Relaxed structures: amorphous Al69Ta31 oxide

A learned potential made each cell by melting and quenching, and DFT then relaxed it at 0 K.

A cell of the glass, with its volume free (Al23O62Ta11), relaxed in r2SCAN+rVV10:
96
Lattice="10.3206 0 0 0 10.3206 0 0 0 10.3206" pbc="T T T"
O 9.837 8.364 0.128
O 4.989 7.878 0.242
O 9.704 0.643 0.251
Al 1.353 3.29 0.337
O 9.906 3.413 0.283
Ta 8.495 2.317 0.731
Al 3.705 4.918 0.742
O 2.15 9.877 0.687
O 7.198 0.665 0.872
O 6.906 3.422 1.006
Al 2.646 8.114 0.986
Ta 8.567 9.472 0.973
Ta 5.567 9.608 1.014
O 7.753 6.611 1.13
Al 5.288 2.533 1.565
O 3.248 6.429 1.583
O 4.485 0.825 1.726
O 1.831 2.045 1.67
O 1.619 4.505 1.733
Al 2.709 0.537 2.07
O 4.013 3.732 2.071
O 3.992 8.79 2.194
O 6.924 8.968 2.242
O 1.396 7.778 2.329
O 8.755 2.041 2.59
O 9.789 5.684 2.691
O 9.503 9.255 2.684
Al 2.409 3.245 2.883
O 5.855 6.139 2.851
Ta 1.331 5.92 2.985
Ta 7.913 6.003 2.971
O 5.952 2.216 3.232
Ta 4.37 7.102 3.207
O 1.917 10.115 3.522
Al 0.688 8.794 3.685
Al 7.562 1.846 3.833
O 3.13 1.996 3.951
Al 8.363 9.125 4.046
O 7.615 4.54 4.053
O 3.067 6.112 4.087
O 8.09 7.409 4.125
O 1.462 4.093 4.202
O 7.232 0.111 4.289
Al 4.78 2.167 4.523
O 0.616 7.07 4.558
O 4.841 8.208 4.704
Al 2.553 0.602 5.012
Al 5.825 9.665 5.039
O 9.842 9.468 5.097
O 4.54 0.54 5.322
O 7.535 2.449 5.442
O 5.036 3.57 5.442
Al 6.772 4.194 5.578
O 1.244 1.572 5.884
Al 1.248 3.455 5.884
O 5.898 5.725 6.003
O 2.071 9.484 5.999
Al 0.09 6.31 6.063
O 6.773 8.641 6.099
O 10.29 4.561 6.526
Al 4.241 4.818 6.501
Al 5.407 7.334 6.559
O 3.742 6.546 6.749
O 8.736 6.481 6.666
Al 2.765 8.008 6.755
Ta 0.213 10.256 6.777
O 2.645 3.901 6.862
O 1.178 7.289 7.104
O 9.355 1.253 7.22
Al 7.808 2.084 7.199
Al 7.925 7.947 7.183
O 6.485 0.893 7.287
O 7.553 3.921 7.261
O 4.312 8.826 7.255
O 3.579 1.546 7.719
O 9.332 8.823 7.709
Ta 4.846 0.266 7.822
Al 8.831 5.089 7.839
O 4.825 4.01 8.029
O 6.516 7.33 8.112
Al 3.107 3.104 8.481
O 1.104 9.781 8.463
O 10.005 5.966 8.908
Ta 0.429 7.646 8.943
O 7.671 2.378 9.117
O 7.556 5.276 9.235
O 1.637 2.085 9.329
Ta 6.255 3.753 9.273
O 5.049 10.296 9.609
O 2.082 7.485 9.749
O 2.667 4.251 9.812
Al 1.114 0.507 9.899
Ta 6.54 6.836 10.007
O 4.909 2.663 10.109
O 7.25 8.752 10.076
O 5.287 5.338 10.302
